Relaxed structures from a DFT study of the aqueous cleavage of the W-O bond of WO2(OH)-OWO2OH (a cluster model of WO3) by HF2⁻; 3 further explicit waters

They can include metastable forms and fragments. Learned potentials proposed many of the starting structures.

The reactants' complex (2 F, 9 H, 10 O and 2 W atoms, charge -1, singlet), relaxed in B3LYP-D4 in a continuum of water:
23
pbc="F F F"
O -0.112 -1.098 3.455
W 0.665 -0.221 2.174
O 1.205 1.25 2.918
O 2.29 -1.26 2.137
O -0.966 0.536 1.343
W -2.321 0.814 0.132
O -3.865 0.645 0.912
O -2.179 2.441 -0.486
O -2.255 -0.421 -1.269
F 1.272 -1.566 -1.596
F -0.187 -0.288 -2.812
O 0.496 2.132 -1.583
O 1.588 0.455 0.198
O 0.02 -1.99 0.755
H 3.043 -0.901 1.643
H -1.5 -0.367 -1.93
H 0.567 -0.956 -2.22
H -0.357 2.492 -1.272
H 0.239 1.382 -2.159
H 1.707 -0.273 -0.45
H 1.144 1.175 -0.335
H -0.936 -2.013 0.582
H 0.443 -1.968 -0.136

The products' complex (2 F, 9 H, 10 O and 2 W atoms, charge -1, singlet), relaxed in B3LYP-D4 in a continuum of water:
23
pbc="F F F"
O 1.756 -0.773 -3.959
W 0.842 -0.576 -2.477
O -0.603 -1.614 -2.54
O 1.826 -1.064 -1.083
O 0.351 1.243 -2.313
W 0.836 1.745 1.644
O 0.299 0.373 2.56
O -0.23 1.867 0.251
O 2.321 0.984 0.711
F -0.172 3.099 2.631
F 2.276 2.85 2.369
O -2.6 0.442 0.204
O 0.415 -2.06 1.094
O -1.742 -1.929 -0.254
H -1.785 0.996 0.257
H 0.09 1.555 -1.406
H 0.382 -1.291 1.702
H 2.145 0.26 0.061
H -3.031 0.534 1.069
H 1.012 -1.765 0.365
H -0.906 -2.029 0.353
H -2.129 -0.999 -0.042
H -1.354 -1.851 -1.198

An intermediate (2 F, 9 H, 10 O and 2 W atoms, charge -1, singlet), relaxed in B3LYP-D4 in a continuum of water:
23
pbc="F F F"
O -4.035 0.132 0.417
W -2.358 -0.109 -0.053
O -1.938 1.068 -1.313
O -2.18 -1.745 -0.712
O -1.237 0.116 1.435
W 0.398 -0.002 2.471
O 1.289 -0.961 1.281
O -0.116 -1.182 3.629
O 1.093 1.797 1.139
F -0.308 1.627 3.376
F 2.015 0.54 3.406
O -0.048 -2.55 -2.118
O 1.656 -0.893 -1.223
O 0.69 1.483 -1.527
H -0.231 -2.438 -3.064
H 0.696 2.639 1.41
H 0.981 -1.57 -1.627
H 0.972 1.738 0.156
H 1.321 0.037 -1.455
H 1.564 -0.954 -0.199
H -0.301 1.394 -1.572
H -0.885 -2.281 -1.647
H 0.962 2.115 -2.209

An intermediate (2 F, 9 H, 10 O and 2 W atoms, charge -1, singlet), relaxed in B3LYP-D4 in a continuum of water:
23
pbc="F F F"
O 0.306 1.063 -2.883
W 0.238 -0.662 -2.467
O 0.635 -1.612 -3.885
O -1.412 -1.065 -1.946
O 1.453 -1.012 -1.075
W 1.981 -1.164 0.773
O 3.382 -2.159 0.537
O 0.645 -2.156 1.311
O 2.026 0.842 0.647
F -1.686 2.307 0.359
F 2.472 -0.669 2.599
O -1.877 -1.383 2.045
O -2.595 0.08 0.053
O 0.496 2.432 -0.652
H -1.81 -0.878 2.871
H 1.113 1.803 -0.125
H -2.201 1.051 0.183
H 2.318 1.277 1.463
H -2.145 -0.344 -0.754
H -2.322 -0.481 0.866
H -0.468 2.392 -0.195
H -0.953 -1.667 1.836
H 0.403 2.004 -1.56

An intermediate (2 F, 9 H, 10 O and 2 W atoms, charge -1, singlet), relaxed in B3LYP-D4 in a continuum of water:
23
pbc="F F F"
O 0.465 -1.78 -1.991
W -0.233 -0.157 -2.021
O 0.143 0.583 -3.56
O -1.99 -0.276 -1.874
O 0.514 0.935 -0.607
W 0.811 0.777 1.701
O 0.901 0.5 3.404
O 1.86 2.147 1.48
O -0.586 -0.859 1.344
F 2.023 -0.599 1.146
F -0.861 1.713 1.664
O 0.034 -3.187 0.287
O -3.084 -0.48 0.595
O 1.708 3.176 -1.142
H 0.868 -3.558 0.616
H 0.957 1.795 -0.92
H -3.628 -1.278 0.678
H -0.315 -1.761 0.994
H -1.555 -0.717 1.12
H -2.829 -0.433 -0.36
H 2.069 3.173 -0.234
H 0.249 -2.8 -0.598
H 2.48 3.086 -1.724
